Relaxed point defects in PdZn15P32 (P1)

Each is one defect in a periodic cell, named by the atoms that it adds and removes. Nearby atoms may have rearranged, and its site needn't be the most stable one. Unless it was free, the lattice is the bulk crystal's, which may come from another functional.

One Zn vacancy (P64Pd2Zn29), relaxed in r2SCAN:
95
Lattice="7.1742 7.1455 -0.0992 -7.1839 7.1554 -0.0541 -0.0672 14.1043 18.1699" pbc="T T T"
Zn -0.779 9.091 0.801
Zn -0.772 1.947 0.898
Zn -4.327 5.579 0.938
P 4.036 9.024 0.961
P -3.126 9.068 1.024
P 0.441 12.746 1.023
P 0.524 5.562 1.078
P -3.714 10.918 1.994
P 3.492 10.807 2.101
P -0.067 10.936 2.127
P -0.054 3.795 2.2
P -0.135 7.241 2.244
P 3.411 7.328 2.296
P -0.131 14.508 2.288
P -3.615 7.354 2.353
P -5.419 10.215 3.165
P 1.698 10.239 3.231
P -1.954 13.827 3.283
P -1.845 6.667 3.485
Zn -1.969 11.386 3.49
Zn 5.294 11.428 3.522
Pd 1.721 15.132 3.636
Pd 1.677 7.994 3.754
Zn -5.388 11.143 5.345
Zn 1.79 11.185 5.372
P 1.781 13.577 5.413
Zn -1.806 14.869 5.388
P 1.794 6.402 5.509
Zn -1.756 7.77 5.485
P -1.802 10.145 5.513
P 5.376 10.107 5.481
P 0.058 14.111 6.646
P 0.083 6.964 6.747
P 3.631 10.544 6.704
P -3.558 10.557 6.733
P -3.638 14.172 6.705
P 3.547 14.189 6.66
P -0.04 17.754 6.662
P -0.036 10.617 6.758
P -0.499 19.522 7.843
P -0.496 12.386 7.929
P -4.087 15.94 7.89
P 3.083 15.939 7.868
Zn 0.688 15.95 8.025
Zn 0.705 8.804 8.115
Zn -2.895 12.378 8.095
Zn 4.285 12.38 8.054
Zn 0.702 12.283 9.949
Zn -2.89 15.857 9.92
Zn 4.284 15.854 9.895
Zn 0.694 19.429 9.87
P -0.489 8.716 10.135
P -4.083 12.292 10.114
P 3.1 12.288 10.083
P -0.49 15.865 10.058
P -0.012 17.625 11.247
P 0.048 21.265 11.228
P -0.015 10.478 11.322
P -3.606 14.055 11.287
P 0.056 14.114 11.304
P 3.573 14.05 11.262
P -3.542 17.693 11.286
P 3.637 17.686 11.268
P 1.803 21.744 12.418
P 1.81 14.594 12.494
P -1.782 18.185 12.469
P 5.393 18.176 12.455
Zn 1.816 16.993 12.646
Zn -1.78 20.582 12.586
Zn -1.77 13.429 12.662
Zn -5.371 16.998 12.659
Zn 1.697 13.429 14.534
Zn -1.882 17.036 14.521
Zn 5.273 17.048 14.527
Zn 1.715 20.57 14.454
P -1.894 21.796 14.593
P -1.874 14.649 14.653
P -5.479 18.199 14.686
P 1.725 18.185 14.671
P 3.547 21.217 15.797
P -3.657 21.258 15.831
P -0.129 21.32 15.765
P -0.065 24.846 15.845
P -0.133 14.158 15.855
P -3.712 17.749 15.875
P -0.05 17.677 15.9
P 3.481 17.782 15.9
P 0.417 23.069 17.003
P 0.414 15.914 17.089
P -3.188 19.543 17.081
Zn 2.808 23.029 17.102
Zn -0.894 26.713 17.147
Zn -0.763 19.545 17.194
P 3.898 19.576 17.163
Zn -4.366 23.079 17.174
